Relaxed structures: P-3m1 Zr5Te6(11-20) on R3m Sb2TeSe2(0001)

1 cell of Zr5Te6(11-20) on 10 of Sb2TeSe2(0001), with [0001] along [10-10]; the film is strained by +0.9% and +0.0% in the plane and −0.4% along its normal. The learned potential PET-MAD placed the film on the substrate, for up to three pairs of terminations. DFT then relaxed up to 6 Å on each side of the interface, with the rest of the substrate held and the rest of the film rigid, and the same atoms of each slab alone.

The interface (60 Sb, 60 Se, 66 Te and 30 Zr atoms), relaxed in r2SCAN+rVV10:
216
Lattice="0 7.1247 0 -20.5674 0 0 0 0 53.76" pbc="T T F"
Se -20.562 2.375 7.006
Se -16.449 2.375 7.006
Se -12.335 2.375 7.006
Se -8.222 2.375 7.006
Se -4.108 2.375 7.006
Se -18.506 5.937 7.006
Se -14.392 5.937 7.006
Se -10.279 5.937 7.006
Se -6.165 5.937 7.006
Se -2.052 5.937 7.006
Sb -20.565 -0.001 8.501
Sb -16.452 -0.001 8.501
Sb -12.338 -0.001 8.501
Sb -8.225 -0.001 8.501
Sb -4.111 -0.001 8.501
Sb -18.508 3.562 8.501
Sb -14.395 3.562 8.501
Sb -10.281 3.562 8.501
Sb -6.168 3.562 8.501
Sb -2.054 3.562 8.501
Se -18.505 1.19 10.332
Se -14.392 1.19 10.332
Se -10.278 1.19 10.332
Se -6.165 1.19 10.332
Se -2.051 1.19 10.332
Se -20.562 4.752 10.332
Se -16.448 4.752 10.332
Se -12.335 4.752 10.332
Se -8.221 4.752 10.332
Se -4.108 4.752 10.332
Sb -16.454 2.375 12.181
Sb -12.34 2.375 12.181
Sb -8.227 2.375 12.181
Sb -4.114 2.375 12.181
Sb 0 2.375 12.181
Sb -18.511 5.937 12.181
Sb -14.397 5.937 12.181
Sb -10.284 5.937 12.181
Sb -6.17 5.937 12.181
Sb -2.057 5.937 12.181
Te -16.454 0 13.95
Te -12.34 0 13.95
Te -8.227 0 13.95
Te -4.114 0 13.95
Te 0 0 13.95
Te -18.511 3.562 13.95
Te -14.397 3.562 13.95
Te -10.284 3.562 13.95
Te -6.17 3.562 13.95
Te -2.057 3.562 13.95
Se -18.511 1.188 16.939
Se -14.397 1.188 16.939
Se -10.284 1.188 16.939
Se -6.17 1.188 16.939
Se -2.057 1.188 16.939
Se -16.454 4.75 16.939
Se -12.34 4.75 16.939
Se -8.227 4.75 16.939
Se -4.114 4.75 16.939
Se 0 4.75 16.939
Sb -16.454 2.375 18.445
Sb -12.34 2.375 18.445
Sb -8.227 2.375 18.445
Sb -4.114 2.375 18.445
Sb 0 2.375 18.445
Sb -18.511 5.937 18.445
Sb -14.397 5.937 18.445
Sb -10.284 5.937 18.445
Sb -6.17 5.937 18.445
Sb -2.057 5.937 18.445
Se -16.454 0 20.252
Se -12.34 0 20.252
Se -8.227 0 20.252
Se -4.114 0 20.252
Se 0 0 20.252
Se -18.511 3.562 20.252
Se -14.397 3.562 20.252
Se -10.284 3.562 20.252
Se -6.17 3.562 20.252
Se -2.057 3.562 20.252
Sb -18.511 1.188 22.1
Sb -14.397 1.188 22.1
Sb -10.284 1.188 22.1
Sb -6.17 1.188 22.1
Sb -2.057 1.188 22.1
Sb -16.454 4.75 22.1
Sb -12.34 4.75 22.1
Sb -8.227 4.75 22.1
Sb -4.114 4.75 22.1
Sb 0 4.75 22.1
Te -16.454 2.375 23.869
Te -12.34 2.375 23.869
Te -8.227 2.375 23.869
Te -4.114 2.375 23.869
Te 0 2.375 23.869
Te -18.511 5.937 23.869
Te -14.397 5.937 23.869
Te -10.284 5.937 23.869
Te -6.17 5.937 23.869
Te -2.057 5.937 23.869
Se -16.454 0 26.858
Se -12.34 0 26.858
Se -8.227 0 26.858
Se -4.114 0 26.858
Se 0 0 26.858
Se -18.511 3.562 26.858
Se -14.397 3.562 26.858
Se -10.284 3.562 26.858
Se -6.17 3.562 26.858
Se -2.057 3.562 26.858
Sb -18.511 1.188 28.364
Sb -14.397 1.188 28.364
Sb -10.284 1.188 28.364
Sb -6.17 1.188 28.364
Sb -2.057 1.188 28.364
Sb -16.454 4.75 28.364
Sb -12.34 4.75 28.364
Sb -8.227 4.75 28.364
Sb -4.114 4.75 28.364
Sb 0 4.75 28.364
Se -12.371 2.37 30.084
Se -8.197 2.499 30.136
Se -4.016 2.298 30.208
Se -20.518 2.372 30.171
Se -2.027 5.824 30.193
Se -18.575 5.933 30.205
Se -10.379 5.969 30.186
Se -6.179 6.029 30.151
Se -16.547 2.349 30.27
Se -14.355 5.835 30.343
Sb -18.522 3.428 31.811
Sb -6.38 3.568 31.904
Sb -8.307 7.107 31.935
Sb -4.122 0.001 31.971
Sb -14.198 3.454 32.018
Sb -2.086 3.563 32.093
Sb -12.238 6.91 32.064
Sb -0.077 7.092 32.115
Sb -16.478 7.011 32.238
Sb -8.758 4.548 33.255
Te -6.168 1.236 33.559
Te -12.232 4.598 33.643
Te -18.577 1.202 33.757
Te -16.431 4.528 33.846
Te -10.171 1.329 33.864
Te -4.047 4.627 33.883
Te -2.167 1.156 33.979
Te -0.107 4.832 33.971
Te -14.537 1.001 34.052
Te -7.486 5.85 35.392
Zr -2.093 4.606 36.259
Zr -9.135 0.829 36.517
Te -20.439 2.608 36.641
Te -18.09 6.556 36.692
Te -6.788 2.614 36.836
Te -13.518 3.054 36.767
Zr -16.131 4.441 36.753
Te -11.383 6.207 36.772
Zr -15.556 1.038 36.937
Te -4.45 6.239 36.86
Zr -2.238 0.967 37.039
Zr -8.984 4.549 37.395
Zr -19.185 4.514 38.341
Zr -12.782 0.974 38.639
Te -3.239 3.043 38.705
Te -1.056 6.085 38.669
Zr -5.241 0.98 38.792
Te -10.158 2.387 38.83
Te -17.057 2.68 38.777
Te -14.792 6.045 38.784
Zr -19.51 0.933 38.954
Zr -12.079 4.488 38.979
Zr -5.986 4.496 38.965
Te -7.909 6.612 38.961
Zr -2.05 0.983 40.546
Zr -15.838 0.882 40.667
Te -13.661 2.775 40.74
Te -20.502 3.027 40.671
Zr -9.052 4.499 40.686
Te -18.116 6.06 40.652
Te -11.233 6.579 40.737
Te -6.881 2.44 40.761
Te -4.355 6.216 40.757
Zr -19.309 0.941 42.296
Zr -12.115 4.518 42.427
Zr -5.95 4.49 42.417
Te -10.107 2.518 42.64
Te -17 2.76 42.648
Te -3.333 2.884 42.637
Te -14.739 6.111 42.641
Te -7.962 6.482 42.634
Te -1.061 6.251 42.652
Zr -5.398 0.86 42.944
Zr -12.685 1.016 42.935
Zr -19.317 4.5 43.067
Zr -9.038 4.502 44.44
Zr -2.508 0.837 44.584
Zr -15.568 1.042 44.58
Te -20.438 2.328 44.709
Te -6.732 2.848 44.701
Te -13.591 3.204 44.682
Te -4.477 5.8 44.683
Te -11.33 6.169 44.697
Te -18.201 6.675 44.714
Zr -1.869 4.393 44.803
Zr -16.205 4.609 44.807
Zr -9.022 0.937 44.941
Zr -5.536 0.806 46.1
Zr -12.53 1.079 46.099
Zr -19.317 4.498 46.099
Te -10.262 2.788 46.731
Te -7.802 6.202 46.728
Te -3.342 2.534 46.758
Te -17.046 2.807 46.796
Te -1.018 6.19 46.793
Te -14.728 6.47 46.752

The strained slab of P-3m1 Zr5Te6(11-20) alone (36 Te and 30 Zr atoms), relaxed in r2SCAN+rVV10:
66
Lattice="0 7.1247 0 -20.5674 0 0 0 0 24" pbc="T T F"
Te -0.03 2.579 6.847
Te -18.047 6.511 6.83
Te -6.86 2.82 6.892
Te -13.733 2.874 6.894
Te -4.362 6.215 6.882
Te -11.228 6.303 6.912
Zr -9.019 0.99 7.4
Zr -2.121 4.505 7.433
Zr -16.061 4.49 7.483
Zr -2.239 0.921 7.791
Zr -15.79 0.989 7.772
Zr -9.065 4.526 7.839
Zr -19.298 4.555 8.647
Zr -12.772 0.987 8.927
Zr -5.41 0.96 8.869
Zr -12.112 4.544 9.215
Zr -5.959 4.537 9.2
Zr -19.509 0.98 9.27
Te -3.416 2.998 9.341
Te -10.217 2.457 9.368
Te -17.188 2.816 9.354
Te -14.698 6.013 9.351
Te -1.011 6.078 9.37
Te -7.899 6.589 9.36
Zr -15.855 0.92 11.047
Zr -2.094 1.022 11.001
Te -18.154 6.114 11.008
Te -6.837 2.502 11.068
Te -13.618 2.779 11.083
Te -20.517 3.021 11.069
Zr -9.056 4.529 11.125
Te -4.477 6.33 11.053
Te -11.255 6.575 11.081
Zr -19.314 0.973 12.698
Zr -5.955 4.522 12.819
Zr -12.12 4.55 12.829
Te -10.112 2.551 13.042
Te -17.005 2.792 13.05
Te -3.338 2.916 13.039
Te -14.744 6.143 13.042
Te -7.967 6.514 13.035
Te -1.066 6.283 13.054
Zr -5.403 0.892 13.346
Zr -12.69 1.048 13.336
Zr -19.322 4.532 13.469
Zr -9.043 4.534 14.842
Zr -2.513 0.869 14.986
Zr -15.574 1.074 14.981
Te -20.444 2.36 15.111
Te -6.737 2.88 15.103
Te -13.596 3.236 15.084
Te -4.482 5.832 15.085
Te -11.335 6.201 15.099
Te -18.206 6.707 15.116
Zr -1.874 4.425 15.205
Zr -16.21 4.641 15.209
Zr -9.027 0.97 15.343
Zr -5.542 0.838 16.502
Zr -12.536 1.111 16.501
Zr -19.322 4.531 16.501
Te -10.267 2.82 17.133
Te -7.807 6.235 17.13
Te -3.347 2.566 17.16
Te -17.051 2.839 17.197
Te -1.023 6.222 17.195
Te -14.733 6.502 17.154

The interface (60 Sb, 60 Se, 66 Te and 30 Zr atoms), relaxed in r2SCAN+rVV10:
216
Lattice="0 7.1247 0 -20.5674 0 0 0 0 53.76" pbc="T T F"
Se -20.562 2.375 6.938
Se -16.449 2.375 6.938
Se -12.335 2.375 6.938
Se -8.222 2.375 6.938
Se -4.108 2.375 6.938
Se -18.506 5.937 6.938
Se -14.392 5.937 6.938
Se -10.279 5.937 6.938
Se -6.165 5.937 6.938
Se -2.052 5.937 6.938
Sb -20.565 -0.001 8.434
Sb -16.452 -0.001 8.434
Sb -12.338 -0.001 8.434
Sb -8.225 -0.001 8.434
Sb -4.111 -0.001 8.434
Sb -18.508 3.562 8.434
Sb -14.395 3.562 8.434
Sb -10.281 3.562 8.434
Sb -6.168 3.562 8.434
Sb -2.054 3.562 8.434
Se -18.505 1.19 10.265
Se -14.392 1.19 10.265
Se -10.278 1.19 10.265
Se -6.165 1.19 10.265
Se -2.051 1.19 10.265
Se -20.562 4.752 10.265
Se -16.448 4.752 10.265
Se -12.335 4.752 10.265
Se -8.221 4.752 10.265
Se -4.108 4.752 10.265
Sb -16.454 2.375 12.113
Sb -12.34 2.375 12.113
Sb -8.227 2.375 12.113
Sb -4.114 2.375 12.113
Sb 0 2.375 12.113
Sb -18.511 5.937 12.113
Sb -14.397 5.937 12.113
Sb -10.284 5.937 12.113
Sb -6.17 5.937 12.113
Sb -2.057 5.937 12.113
Te -16.454 0 13.883
Te -12.34 0 13.883
Te -8.227 0 13.883
Te -4.114 0 13.883
Te 0 0 13.883
Te -18.511 3.562 13.883
Te -14.397 3.562 13.883
Te -10.284 3.562 13.883
Te -6.17 3.562 13.883
Te -2.057 3.562 13.883
Se -18.511 1.188 16.871
Se -14.397 1.188 16.871
Se -10.284 1.188 16.871
Se -6.17 1.188 16.871
Se -2.057 1.188 16.871
Se -16.454 4.75 16.871
Se -12.34 4.75 16.871
Se -8.227 4.75 16.871
Se -4.114 4.75 16.871
Se 0 4.75 16.871
Sb -16.454 2.375 18.378
Sb -12.34 2.375 18.378
Sb -8.227 2.375 18.378
Sb -4.114 2.375 18.378
Sb 0 2.375 18.378
Sb -18.511 5.937 18.378
Sb -14.397 5.937 18.378
Sb -10.284 5.937 18.378
Sb -6.17 5.937 18.378
Sb -2.057 5.937 18.378
Se -16.454 0 20.184
Se -12.34 0 20.184
Se -8.227 0 20.184
Se -4.114 0 20.184
Se 0 0 20.184
Se -18.511 3.562 20.184
Se -14.397 3.562 20.184
Se -10.284 3.562 20.184
Se -6.17 3.562 20.184
Se -2.057 3.562 20.184
Sb -18.511 1.188 22.032
Sb -14.397 1.188 22.032
Sb -10.284 1.188 22.032
Sb -6.17 1.188 22.032
Sb -2.057 1.188 22.032
Sb -16.454 4.75 22.032
Sb -12.34 4.75 22.032
Sb -8.227 4.75 22.032
Sb -4.114 4.75 22.032
Sb 0 4.75 22.032
Te -16.454 2.375 23.802
Te -12.34 2.375 23.802
Te -8.227 2.375 23.802
Te -4.114 2.375 23.802
Te 0 2.375 23.802
Te -18.511 5.937 23.802
Te -14.397 5.937 23.802
Te -10.284 5.937 23.802
Te -6.17 5.937 23.802
Te -2.057 5.937 23.802
Se -16.454 0 26.79
Se -12.34 0 26.79
Se -8.227 0 26.79
Se -4.114 0 26.79
Se 0 0 26.79
Se -18.511 3.562 26.79
Se -14.397 3.562 26.79
Se -10.284 3.562 26.79
Se -6.17 3.562 26.79
Se -2.057 3.562 26.79
Sb -18.511 1.188 28.297
Sb -14.397 1.188 28.297
Sb -10.284 1.188 28.297
Sb -6.17 1.188 28.297
Sb -2.057 1.188 28.297
Sb -16.454 4.75 28.297
Sb -12.34 4.75 28.297
Sb -8.227 4.75 28.297
Sb -4.114 4.75 28.297
Sb 0 4.75 28.297
Se -0.008 2.317 30.143
Se -16.487 2.374 30.14
Se -12.334 2.382 30.082
Se -8.228 2.363 30.109
Se -4.047 2.424 30.113
Se -14.393 5.883 30.128
Se -10.317 5.963 30.14
Se -2.147 6.007 30.143
Se -6.159 5.85 30.165
Se -18.461 5.947 30.178
Sb -12.313 0.01 31.942
Sb -10.286 3.538 31.906
Sb -6.17 3.571 31.95
Sb -0.016 0.009 31.981
Sb -18.495 3.499 32.019
Sb -14.364 3.575 31.964
Sb -2.078 3.563 31.95
Sb -16.466 7.061 31.974
Sb -4.091 7.109 31.956
Sb -8.236 7.095 32.067
Te -18.511 1.087 33.721
Te -10.294 1.185 33.708
Te -2.069 1.256 33.708
Te -16.438 4.678 33.719
Te -8.231 4.665 33.712
Te -12.319 4.801 33.694
Te -4.114 4.781 33.699
Te -6.268 1.12 33.917
Te -14.338 1.222 33.879
Te -20.557 4.733 33.879
Te -2.325 6.51 36.626
Te -4.553 2.839 36.654
Te -18.331 2.976 36.657
Te -11.566 3.014 36.724
Te -9.117 6.454 36.711
Te -16.137 6.655 36.682
Zr -6.797 1.087 37.048
Zr -13.927 1.304 37.01
Zr -0.047 4.75 37.076
Zr -10.266 1.204 38.47
Zr -3.131 4.672 38.538
Te -1.146 2.605 38.56
Te -8.003 3.099 38.562
Te -14.887 3.371 38.637
Zr -17.548 4.832 38.558
Te -5.782 6.133 38.624
Te -12.649 6.494 38.579
Te -19.53 6.904 38.56
Zr -3.791 1.118 38.805
Zr -16.886 1.267 38.838
Zr -10.358 4.758 38.96
Zr -0.049 4.755 40.225
Zr -14.003 1.217 40.425
Zr -6.706 1.168 40.376
Te -11.424 2.736 40.728
Te -18.335 3.029 40.688
Te -4.644 3.186 40.666
Te -16.03 6.305 40.679
Te -2.34 6.484 40.668
Te -9.245 6.761 40.729
Zr -7.259 4.743 40.871
Zr -13.388 4.779 40.854
Zr -0.051 1.19 41.002
Zr -17.177 1.103 42.578
Zr -3.475 1.29 42.581
Te -14.923 3.006 42.629
Te -1.254 3.237 42.626
Zr -10.327 4.757 42.579
Te -19.401 6.28 42.631
Te -5.736 6.517 42.626
Te -8.121 2.734 42.654
Te -12.537 6.777 42.657
Te -18.39 3.085 44.346
Te -4.68 3.296 44.347
Te -15.983 6.213 44.342
Te -2.276 6.419 44.333
Zr -0.054 1.193 44.37
Te -11.496 2.688 44.382
Te -9.162 6.825 44.369
Zr -13.449 4.747 44.522
Zr -7.212 4.767 44.51
Zr -14.01 1.165 44.749
Zr -6.666 1.225 44.761
Zr -0.05 4.758 44.982
Zr -17.075 1.17 45.879
Zr -3.565 1.224 45.873
Zr -10.326 4.76 45.861
Zr -17.352 4.755 46.271
Zr -3.302 4.751 46.27
Zr -10.307 1.199 46.352
Te -1.268 2.779 46.842
Te -8.108 3.028 46.829
Te -15.037 3.057 46.826
Te -12.527 6.499 46.824
Te -5.605 6.464 46.824
Te -19.381 6.728 46.839

The strained slab of P-3m1 Zr5Te6(11-20) alone (36 Te and 30 Zr atoms), relaxed in r2SCAN+rVV10:
66
Lattice="0 7.1247 0 -20.5674 0 0 0 0 24" pbc="T T F"
Te -18.364 3.058 6.838
Te -2.295 6.49 6.833
Te -4.619 2.801 6.868
Te -16.041 6.754 6.875
Te -11.568 3.043 6.957
Te -9.091 6.502 6.953
Zr -6.791 1.078 7.518
Zr -13.869 1.347 7.525
Zr -0.044 4.775 7.514
Zr -10.32 1.211 8.739
Zr -3.154 4.691 8.786
Zr -17.506 4.861 8.786
Te -1.161 2.606 8.897
Te -8.025 3.115 8.907
Te -12.629 6.441 8.916
Te -19.499 6.946 8.895
Te -14.894 3.452 8.994
Te -5.766 6.098 8.989
Zr -3.783 1.122 9.061
Zr -16.879 1.302 9.077
Zr -10.328 4.774 9.241
Zr -0.046 4.776 10.532
Zr -13.954 1.249 10.679
Zr -6.709 1.176 10.669
Te -11.402 2.771 11.029
Te -18.315 3.053 10.962
Te -4.631 3.181 10.959
Te -16.027 6.364 10.963
Te -2.338 6.507 10.954
Te -9.254 6.778 11.028
Zr -13.392 4.791 11.21
Zr -7.265 4.757 11.208
Zr -0.037 1.213 11.338
Zr -17.176 1.12 12.899
Zr -3.474 1.306 12.902
Te -1.254 3.254 12.947
Zr -10.326 4.774 12.9
Te -5.736 6.534 12.946
Te -8.12 2.75 12.975
Te -14.922 3.022 12.95
Te -19.401 6.297 12.951
Te -12.536 6.794 12.977
Zr -0.053 1.21 14.691
Te -11.495 2.705 14.703
Te -18.389 3.102 14.667
Te -4.679 3.313 14.667
Te -15.982 6.229 14.663
Te -2.275 6.435 14.654
Te -9.161 6.842 14.69
Zr -13.448 4.763 14.843
Zr -7.211 4.783 14.83
Zr -14.009 1.182 15.07
Zr -6.666 1.241 15.082
Zr -0.049 4.774 15.303
Zr -17.074 1.186 16.199
Zr -3.564 1.24 16.194
Zr -10.326 4.776 16.182
Zr -17.352 4.772 16.592
Zr -3.301 4.768 16.591
Zr -10.307 1.215 16.673
Te -8.107 3.045 17.15
Te -15.036 3.073 17.147
Te -12.527 6.516 17.145
Te -5.604 6.48 17.145
Te -1.267 2.796 17.163
Te -19.38 6.744 17.16
